Relaxed point defects in Ta2V2C3 (C2/m)

Each is one defect in a periodic cell, named by the atoms that it adds and removes. Nearby atoms may have rearranged, and its site needn't be the most stable one. Unless it was free, the lattice is the bulk crystal's, which may come from another functional.

One interstitial Be atom (BeC30Ta20V20), relaxed in r2SCAN with the lattice free:
71
Lattice="-3.727 -7.6735 -4.986 3.7271 -7.6735 4.986 -10.3601 0 0.0739" pbc="T T T"
Ta -10.3 -7.675 -4.259
C -11.787 -9.251 -3.692
C -6.661 -7.675 -3.668
C -11.787 -6.099 -3.692
V -2.558 -7.675 -3.339
V -7.894 -9.217 -3.189
V -7.894 -6.134 -3.189
Be -4.45 -7.675 -2.478
V -11.386 -12.281 -1.682
V -6.194 -10.748 -1.711
V -11.366 -9.217 -1.694
V -11.366 -6.134 -1.694
V -6.194 -4.603 -1.711
V -11.386 -3.07 -1.682
V -6.343 -7.675 -1.618
C -2.259 -10.738 -1.26
C -2.239 -7.675 -1.289
C -2.259 -4.612 -1.26
C -7.42 -12.273 -1.222
C -7.474 -9.251 -1.191
C -7.474 -6.099 -1.191
C -7.42 -3.077 -1.222
Ta -8.925 -13.803 -0.691
Ta -3.763 -12.276 -0.688
Ta -8.951 -10.751 -0.652
Ta -3.767 -9.218 -0.683
Ta -3.767 -6.132 -0.683
Ta -8.951 -4.6 -0.652
Ta -3.763 -3.075 -0.688
Ta -8.925 -1.547 -0.691
Ta -8.961 -7.675 -0.624
C -5.168 -13.809 0.036
C -5.176 -10.734 0.042
C -0.006 -9.215 -0.007
C -0.006 -6.135 -0.007
C -5.176 -4.617 0.042
C -5.168 -1.542 0.036
C -10.358 -12.29 0.061
C -5.217 -7.675 0.101
C -10.358 -3.06 0.061
Ta -1.407 -13.806 0.712
Ta -1.411 -10.748 0.717
Ta -1.427 -7.675 0.687
Ta -1.411 -4.602 0.717
Ta -1.407 -1.545 0.712
Ta -6.582 -12.274 0.755
Ta -6.609 -9.221 0.794
Ta -6.609 -6.13 0.794
Ta -6.582 -3.077 0.755
C -2.914 -12.286 1.289
C -8.114 -10.751 1.325
C -2.908 -9.21 1.284
C -8.132 -7.675 1.34
C -2.908 -6.14 1.284
C -8.114 -4.6 1.325
C -2.914 -3.065 1.289
V 1.021 -12.276 1.74
V 1.021 -3.074 1.74
V -4.147 -10.743 1.785
V 0.991 -9.22 1.757
V -4.139 -7.675 1.779
V 0.991 -6.131 1.757
V -4.148 -4.607 1.785
V -2.437 -9.22 3.258
V -7.668 -7.675 3.31
V -2.437 -6.131 3.258
C 1.461 -9.21 3.731
C -3.675 -7.675 3.749
C 1.461 -6.14 3.731
Ta -0.02 -7.675 4.328
C -6.589 -7.675 4.988
